Relaxed structures from a DFT study of Hf on In's site next to a vacancy of In in InGaZnO4 (P2/m)

They can include metastable forms and reference structures, such as a clean host or a free molecule. Learned potentials proposed many of the starting structures, and made any amorphous part.

A periodic cell (Ga24HfIn22O96Zn24, charge -2), relaxed in r2SCAN:
167
Lattice="-9.5138 3.2959 -8.5977 -2.0024 -9.8877 8.5977 -7.7605 6.5918 8.5977" pbc="T T T"
O -11.444 4.958 -5.432
O -8.614 3.31 -5.311
In -10.527 0.01 -4.312
In -7.64 1.658 -4.296
In -10.532 3.303 -4.304
O -6.661 0.003 -3.289
O -9.574 -1.649 -3.19
O -9.563 1.657 -3.179
O -12.383 3.297 -3.242
Zn -12.477 0.019 -1.347
Zn -6.703 -0.007 -1.293
Zn -12.445 3.299 -1.29
Zn -6.702 3.3 -1.3
Zn -12.459 6.575 -1.326
Ga -9.577 -1.649 -1.242
Ga -3.806 1.645 -1.218
Ga -9.575 1.652 -1.239
Ga -9.564 4.948 -1.241
Ga -15.325 8.232 -1.237
O -10.485 -3.309 -1.063
O -10.502 0.002 -1.074
O -4.723 -0.008 -1.059
O -7.728 -1.654 -0.965
O -10.47 3.314 -1.024
O -7.722 1.65 -0.949
O -13.448 1.661 -0.841
O -13.449 4.938 -0.843
O -9.548 -4.93 0.921
O -3.794 -1.668 0.865
O -9.584 -1.642 0.852
O -9.581 1.638 0.856
O -3.789 1.649 0.866
O -15.3 8.26 0.948
O -12.548 -3.299 1.009
O -6.782 -3.305 0.95
O -6.819 -0.005 1
O -1.04 0 1.017
O -6.787 3.284 1
O -9.557 4.937 0.963
O -15.306 4.951 0.963
O -12.553 -0.016 1.057
O -12.531 3.296 1.098
O -12.54 6.606 1.065
Ga -7.7 -4.935 1.244
Ga -13.463 -1.655 1.232
Ga -13.454 1.645 1.236
Ga -7.725 1.639 1.22
Ga -13.455 4.947 1.239
Zn -10.575 -6.579 1.308
Zn -10.57 -3.286 1.315
Zn -4.818 -3.299 1.301
Ga -7.728 -1.659 1.253
Ga -1.96 -1.644 1.253
Zn -10.589 -0.006 1.264
Zn -4.838 -0.009 1.337
Zn -10.563 3.284 1.331
Zn -16.331 6.602 1.302
O -7.859 -1.833 3.091
O -7.932 1.812 3.094
O -7.698 -4.943 3.171
O -13.458 -1.65 3.175
O -1.933 -1.647 3.171
O -4.631 0.003 3.209
O -13.453 1.634 3.193
O -13.458 4.947 3.191
O -7.708 4.892 3.209
O -13.46 8.253 3.186
O -10.625 -3.284 3.286
O -4.861 -3.306 3.255
O -10.593 0.073 3.251
O -10.597 3.234 3.324
O -16.371 3.291 3.291
O -4.859 3.299 3.264
O -16.371 6.597 3.289
O -10.606 6.579 3.303
In -6.76 -6.566 4.316
In -9.624 -4.924 4.286
In -3.9 -4.92 4.297
In -12.517 -3.303 4.295
In -6.756 -3.184 4.299
In -15.403 -1.676 4.301
In -9.579 -1.638 4.291
In -3.951 -1.603 4.312
In -12.504 -0.011 4.298
In -15.396 1.634 4.294
Hf -9.534 1.577 4.289
In -3.942 1.601 4.317
In -6.739 3.192 4.311
In -12.513 3.29 4.307
In -15.398 4.943 4.302
In -9.629 4.921 4.311
In -12.515 6.597 4.311
O -8.67 -6.582 5.313
O -2.909 -6.58 5.302
O -14.407 -3.308 5.303
O -8.664 -3.307 5.341
O -2.901 -3.285 5.285
O -14.413 -0.016 5.306
O -8.7 3.213 5.339
O -14.419 3.284 5.308
O -5.81 -8.237 5.428
O -11.553 -4.94 5.424
O -5.821 -4.937 5.424
O -11.552 -1.648 5.408
O -8.932 0.06 5.395
O -17.333 1.634 5.41
O -11.495 1.65 5.403
O -11.553 4.936 5.42
O -5.672 -1.855 5.529
O -5.683 1.843 5.522
Zn -2.948 -6.583 7.287
Zn -8.698 -3.309 7.302
Zn -14.458 -0.015 7.29
Zn -8.661 -0.017 7.299
Zn -14.461 3.286 7.302
Zn -8.696 3.289 7.329
Zn -8.696 6.59 7.296
Ga -5.818 -4.935 7.353
Ga -5.792 -1.66 7.358
Ga -11.553 -1.649 7.351
Ga -17.328 1.643 7.353
Ga -11.547 1.636 7.354
Ga -5.793 1.656 7.359
Ga -11.561 4.935 7.377
O -6.726 -6.586 7.549
O -12.471 -0.006 7.536
O -12.469 3.274 7.519
O -3.95 -8.24 7.642
O -12.476 -3.293 7.572
O -18.236 -0.003 7.577
O -6.701 -0.002 7.611
O -15.486 1.626 7.645
O -6.739 3.311 7.644
O -9.706 4.941 7.648
O -9.731 -4.943 7.694
O -3.967 -4.928 7.664
O -6.745 -3.309 7.658
O -15.478 -1.666 7.675
O -9.715 -1.666 7.715
O -9.71 1.64 7.725
O -5.787 -4.967 9.533
O -11.568 -1.644 9.532
O -11.57 1.636 9.515
O -5.791 -1.657 9.569
O -14.549 0.004 9.613
O -8.807 3.301 9.645
O -8.812 -3.319 9.683
O -8.794 -0.014 9.652
Ga -3.957 -8.242 9.842
Ga -9.715 -1.66 9.831
Ga -15.461 -1.642 9.842
Ga -9.715 1.64 9.822
Zn -6.816 -6.608 9.899
Ga -9.712 -4.97 9.857
Zn -12.572 -3.295 9.916
Zn -6.816 -3.312 9.893
Zn -12.579 0.001 9.919
Zn -6.808 -0.002 9.894
O -9.721 -1.66 11.779
O -9.72 1.642 11.762
O -6.854 -3.314 11.886
O -12.62 -0.005 11.894
In -8.76 -3.324 12.886
In -11.642 -1.65 12.912
In -8.768 -0.002 12.886
O -10.659 -3.312 13.908
O -7.824 -4.947 14.028

A periodic cell (Ga24HfIn22O96Zn24, charge -1, net moment 1 μB), relaxed in HSEsol:
167
Lattice="-9.4319 3.2695 -8.5301 -1.9852 -9.8084 8.5301 -7.6937 6.5389 8.5301" pbc="T T T"
O -11.364 4.901 -5.386
O -8.541 3.27 -5.266
In -10.426 0.008 -4.252
In -7.575 1.643 -4.256
In -10.429 3.293 -4.258
O -6.594 0.005 -3.274
O -12.319 3.273 -3.264
O -9.485 1.644 -3.152
O -9.476 -1.63 -3.149
Zn -12.364 -0.001 -1.281
Zn -6.641 0 -1.307
Zn -12.357 3.273 -1.29
Zn -6.657 3.272 -1.303
Zn -12.347 6.542 -1.314
Ga -9.482 -1.635 -1.218
Ga -9.488 1.637 -1.219
Ga -3.78 1.618 -1.232
Ga -9.493 4.918 -1.247
Ga -15.176 8.175 -1.242
O -10.374 -3.285 -1.06
O -10.396 -0.002 -1.046
O -4.683 -0.019 -1.033
O -10.389 3.282 -1.046
O -7.644 -1.627 -0.912
O -13.369 1.64 -0.936
O -7.646 1.629 -0.933
O -13.365 4.918 -0.92
O -9.471 -4.917 0.898
O -12.437 -3.285 0.949
O -9.484 -1.644 0.879
O -3.759 -1.627 0.927
O -9.484 1.638 0.862
O -3.763 1.627 0.899
O -15.181 4.915 0.914
O -9.474 4.893 0.935
O -15.18 8.177 0.911
O -6.751 -3.258 1.048
O -12.466 -0.005 0.995
O -6.747 0.009 1.049
O -1.024 -0.003 1.007
O -12.436 3.274 0.983
O -6.753 3.259 1.022
O -12.453 6.539 1.046
Ga -7.645 -4.897 1.236
Ga -13.37 -1.647 1.227
Ga -7.661 -1.623 1.239
Ga -1.932 -1.63 1.238
Ga -7.665 1.633 1.233
Ga -13.347 4.898 1.23
Zn -10.484 -6.541 1.301
Zn -10.489 -3.28 1.276
Zn -4.781 -3.259 1.303
Zn -10.52 -0.008 1.291
Zn -4.779 -0.001 1.3
Ga -13.361 1.633 1.253
Zn -10.49 3.267 1.27
Zn -16.186 6.546 1.313
O -13.485 -1.805 3.066
O -13.459 1.786 3.101
O -7.648 -4.911 3.151
O -10.525 -3.278 3.224
O -7.658 -1.62 3.169
O -1.937 -1.623 3.164
O -10.252 0.068 3.184
O -7.714 1.652 3.169
O -10.486 3.205 3.249
O -4.855 3.223 3.237
O -13.343 4.895 3.154
O -7.647 4.891 3.165
O -13.354 8.18 3.156
O -4.823 -3.267 3.276
O -4.827 0 3.268
O -16.255 3.307 3.258
O -16.229 6.545 3.278
O -10.516 6.523 3.264
In -15.244 -1.677 4.157
In -15.242 1.665 4.171
In -12.408 6.518 4.249
In -6.707 -6.541 4.278
In -9.578 -4.885 4.26
In -3.851 -4.903 4.282
In -6.714 -3.263 4.264
In -12.412 -3.168 4.256
In -9.62 -1.62 4.263
In -3.854 -1.631 4.277
In -6.716 0.003 4.265
Hf -9.652 1.574 4.283
In -3.836 1.634 4.255
In -12.424 3.185 4.267
In -6.703 3.263 4.27
In -15.254 4.906 4.27
In -9.56 4.887 4.263
O -8.588 -3.261 5.245
O -8.593 3.218 5.248
O -8.6 -6.525 5.258
O -2.878 -6.548 5.267
O -14.317 -3.272 5.264
O -2.885 -3.266 5.268
O -8.604 0.073 5.306
O -14.308 3.267 5.28
O -5.765 -8.192 5.368
O -11.481 -4.893 5.367
O -5.772 -4.905 5.376
O -11.334 -1.81 5.446
O -5.776 -1.624 5.377
O -14.475 -0.009 5.386
O -17.139 1.623 5.359
O -5.767 1.628 5.371
O -11.471 4.874 5.357
O -11.252 1.818 5.47
Zn -2.921 -6.549 7.245
Zn -8.641 -3.263 7.203
Zn -14.339 3.275 7.235
Zn -8.621 3.265 7.223
Zn -8.625 6.526 7.231
Ga -5.777 -4.91 7.309
Ga -11.441 -1.646 7.276
Ga -5.768 -1.635 7.312
Zn -8.616 0.001 7.276
Ga -17.16 1.626 7.289
Ga -11.44 1.649 7.333
Ga -5.759 1.641 7.302
Ga -11.472 4.887 7.289
Zn -14.275 0 7.371
O -6.68 -6.56 7.481
O -6.686 -3.268 7.479
O -18.073 -0.006 7.478
O -12.331 0.006 7.51
O -6.662 0.011 7.506
O -12.388 3.271 7.55
O -6.662 3.28 7.485
O -3.935 -8.197 7.585
O -9.646 -4.894 7.613
O -3.942 -4.912 7.588
O -12.389 -3.272 7.564
O -15.333 -1.628 7.626
O -15.328 1.629 7.626
O -9.641 4.887 7.601
O -9.607 -1.63 7.677
O -9.602 1.64 7.694
O -5.785 -4.912 9.388
O -5.77 -1.642 9.412
O -11.454 -1.633 9.475
O -11.455 1.644 9.472
O -8.727 -3.286 9.589
O -14.415 0.001 9.557
O -8.713 0 9.597
O -8.709 3.288 9.585
Ga -3.914 -8.172 9.759
Zn -6.771 -6.552 9.802
Ga -9.634 -4.912 9.758
Zn -12.467 -3.271 9.812
Zn -6.771 -3.275 9.802
Ga -15.337 -1.64 9.766
Ga -9.62 -1.639 9.76
Zn -6.752 0.004 9.824
Ga -9.613 1.643 9.77
Zn -12.439 0 9.854
O -9.621 -1.641 11.698
O -9.632 1.643 11.699
O -6.787 -3.274 11.781
O -12.511 -0.003 11.816
In -8.672 -3.276 12.793
In -11.537 -1.647 12.8
In -8.686 0.003 12.808
O -10.565 -3.291 13.79
O -7.712 -4.909 13.888

A periodic cell (Ga24HfIn22O96Zn24, charge -2), relaxed in HSEsol:
167
Lattice="-9.4319 3.2695 -8.5301 -1.9852 -9.8084 8.5301 -7.6937 6.5389 8.5301" pbc="T T T"
O -11.343 4.918 -5.385
O -8.539 3.283 -5.263
In -10.435 0.01 -4.279
In -7.574 1.644 -4.262
In -10.441 3.276 -4.271
O -6.604 0.003 -3.269
O -9.491 -1.636 -3.169
O -9.479 1.643 -3.157
O -12.274 3.271 -3.219
Zn -12.37 0.019 -1.34
Zn -6.646 -0.006 -1.287
Zn -12.338 3.272 -1.282
Zn -6.644 3.274 -1.293
Zn -12.352 6.522 -1.319
Ga -9.495 -1.636 -1.235
Ga -9.493 1.638 -1.231
Ga -3.774 1.633 -1.211
Ga -9.481 4.908 -1.232
Ga -15.194 8.166 -1.229
O -10.394 -3.282 -1.06
O -10.41 0.002 -1.068
O -4.682 -0.008 -1.056
O -7.66 -1.641 -0.956
O -10.379 3.286 -1.017
O -7.655 1.637 -0.938
O -13.331 1.647 -0.832
O -13.332 4.899 -0.834
O -9.502 -1.631 0.842
O -9.468 -4.891 0.911
O -6.724 -3.28 0.944
O -3.764 -1.655 0.855
O -9.498 1.624 0.851
O -3.759 1.637 0.857
O -15.171 8.194 0.94
O -12.441 -3.273 1.005
O -6.76 -0.006 0.998
O -1.032 0.001 1.013
O -6.728 3.259 0.993
O -15.176 4.911 0.954
O -9.476 4.898 0.954
O -12.447 -0.015 1.052
O -12.425 3.27 1.094
O -12.434 6.553 1.062
Ga -7.634 -4.895 1.236
Ga -13.347 -1.643 1.224
Ga -7.662 -1.647 1.241
Ga -1.945 -1.63 1.245
Ga -13.339 1.631 1.229
Ga -7.658 1.627 1.211
Ga -13.339 4.907 1.232
Zn -10.485 -6.526 1.301
Zn -10.48 -3.26 1.309
Zn -4.777 -3.272 1.293
Zn -10.497 -0.007 1.254
Zn -4.796 -0.008 1.327
Zn -10.472 3.258 1.321
Zn -16.191 6.55 1.294
O -7.633 -4.907 3.149
O -7.797 -1.831 3.067
O -1.913 -1.635 3.15
O -7.861 1.808 3.071
O -4.818 -3.282 3.234
O -13.344 -1.637 3.153
O -4.573 0.003 3.185
O -10.507 0.067 3.228
O -13.338 1.622 3.173
O -4.816 3.275 3.243
O -13.343 4.908 3.17
O -7.642 4.856 3.187
O -13.344 8.187 3.165
O -10.534 -3.26 3.267
O -10.51 3.214 3.301
O -16.231 3.264 3.272
O -16.229 6.544 3.269
O -10.515 6.527 3.283
In -6.702 -6.514 4.282
In -9.542 -4.886 4.254
In -3.866 -4.881 4.264
In -12.409 -3.277 4.262
In -6.698 -3.161 4.265
In -15.271 -1.662 4.267
In -9.498 -1.628 4.258
In -3.914 -1.592 4.279
In -12.398 -0.013 4.263
In -15.265 1.622 4.261
Hf -9.458 1.567 4.256
In -3.905 1.59 4.284
In -6.68 3.171 4.276
In -12.408 3.265 4.273
In -15.266 4.904 4.268
In -9.546 4.885 4.277
In -12.407 6.544 4.277
O -2.874 -3.261 5.238
O -8.596 -6.531 5.266
O -2.885 -6.528 5.255
O -14.282 -3.28 5.256
O -8.59 -3.284 5.294
O -14.29 -0.016 5.259
O -8.623 3.195 5.294
O -14.297 3.258 5.261
O -5.759 -8.172 5.38
O -11.454 -4.901 5.379
O -5.77 -4.9 5.378
O -11.455 -1.636 5.362
O -8.863 0.052 5.351
O -17.183 1.622 5.364
O -11.402 1.638 5.358
O -11.454 4.896 5.373
O -5.616 -1.852 5.485
O -5.628 1.84 5.477
Zn -2.923 -6.53 7.227
Zn -8.624 -3.282 7.242
Zn -14.334 -0.015 7.229
Zn -8.588 -0.018 7.242
Zn -14.337 3.259 7.242
Zn -8.621 6.538 7.235
Ga -5.768 -4.894 7.293
Ga -11.454 -1.636 7.29
Ga -5.742 -1.647 7.301
Ga -17.179 1.63 7.294
Ga -11.448 1.623 7.296
Ga -5.743 1.643 7.302
Zn -8.621 3.264 7.271
Ga -11.462 4.896 7.316
O -6.667 -6.533 7.484
O -12.369 -3.267 7.509
O -18.079 -0.003 7.514
O -12.363 -0.006 7.474
O -6.642 -0.002 7.546
O -12.362 3.248 7.455
O -3.916 -8.173 7.584
O -9.646 -4.903 7.636
O -3.931 -4.889 7.605
O -6.686 -3.282 7.595
O -15.344 -1.653 7.617
O -15.352 1.612 7.586
O -6.68 3.284 7.583
O -9.623 4.903 7.59
O -9.632 -1.654 7.657
O -9.625 1.628 7.663
O -11.471 1.623 9.437
O -5.739 -4.927 9.455
O -11.469 -1.631 9.456
O -5.743 -1.643 9.492
O -14.425 0.004 9.541
O -8.736 -3.292 9.611
O -8.719 -0.013 9.579
O -8.732 3.275 9.571
Ga -9.631 1.628 9.747
Ga -3.924 -8.175 9.767
Zn -6.756 -6.554 9.824
Ga -9.627 -4.93 9.781
Zn -12.464 -3.268 9.84
Zn -6.757 -3.286 9.819
Ga -15.328 -1.629 9.767
Ga -9.631 -1.647 9.756
Zn -12.471 0 9.844
Zn -6.75 -0.002 9.821
O -9.637 -1.646 11.69
O -9.636 1.628 11.673
O -6.795 -3.286 11.798
O -12.511 -0.005 11.805
In -8.684 -3.296 12.785
In -11.542 -1.636 12.81
In -8.693 -0.002 12.786
O -10.567 -3.284 13.792
O -7.756 -4.905 13.914
